Relaxed crystal structures

PdPt6Cu (Fm-3m), relaxed in r2SCAN:
{"group": "Fm-3m", "cell": {"a": 7.793}, "sites": [["Pd", "4a", 0, 0, 0], ["Pt", "24d", 0, 0.25, 0.25], ["Cu", "4b", 0.5, 0.5, 0.5]]}

LiPdPt6 (Fm-3m), relaxed in r2SCAN:
{"group": "Fm-3m", "cell": {"a": 7.782}, "sites": [["Li", "4a", 0, 0, 0], ["Pd", "4b", 0.5, 0.5, 0.5], ["Pt", "24d", 0, 0.25, 0.25]]}

Pt6ZnSb (Fm-3m), relaxed in r2SCAN:
{"group": "Fm-3m", "cell": {"a": 7.94}, "sites": [["Pt", "24d", 0, 0.25, 0.25], ["Zn", "4a", 0, 0, 0], ["Sb", "4b", 0.5, 0.5, 0.5]]}

Pt6ZnIn (Fm-3m), relaxed in r2SCAN:
{"group": "Fm-3m", "cell": {"a": 7.917}, "sites": [["Pt", "24d", 0, 0.25, 0.25], ["Zn", "4a", 0, 0, 0], ["In", "4b", 0.5, 0.5, 0.5]]}

MgPt6Cu (Fm-3m), relaxed in r2SCAN:
{"group": "Fm-3m", "cell": {"a": 7.797}, "sites": [["Mg", "4a", 0, 0, 0], ["Pt", "24d", 0, 0.25, 0.25], ["Cu", "4b", 0.5, 0.5, 0.5]]}

Pt6CuSn (Fm-3m), relaxed in r2SCAN:
{"group": "Fm-3m", "cell": {"a": 7.9}, "sites": [["Pt", "24d", 0, 0.25, 0.25], ["Cu", "4a", 0, 0, 0], ["Sn", "4b", 0.5, 0.5, 0.5]]}

Pt6CuSn (Fm-3m), relaxed in MS2:
{"group": "Fm-3m", "cell": {"a": 7.851}, "sites": [["Pt", "24d", 0, 0.25, 0.25], ["Cu", "4a", 0, 0, 0], ["Sn", "4b", 0.5, 0.5, 0.5]]}

PdPt6Sb (Fm-3m), relaxed in r2SCAN:
{"group": "Fm-3m", "cell": {"a": 7.973}, "sites": [["Pt", "24d", 0, 0.25, 0.25], ["Pd", "4a", 0, 0, 0], ["Sb", "4b", 0.5, 0.5, 0.5]]}

Pt6InSn (Fm-3m), relaxed in r2SCAN:
{"group": "Fm-3m", "cell": {"a": 8.036}, "sites": [["Pt", "24d", 0, 0.25, 0.25], ["Sn", "4a", 0, 0, 0], ["In", "4b", 0.5, 0.5, 0.5]]}

Pt6ZnSb (Fm-3m), relaxed in PBEsol:
{"group": "Fm-3m", "cell": {"a": 7.9}, "sites": [["Pt", "24d", 0, 0.25, 0.25], ["Zn", "4a", 0, 0, 0], ["Sb", "4b", 0.5, 0.5, 0.5]]}
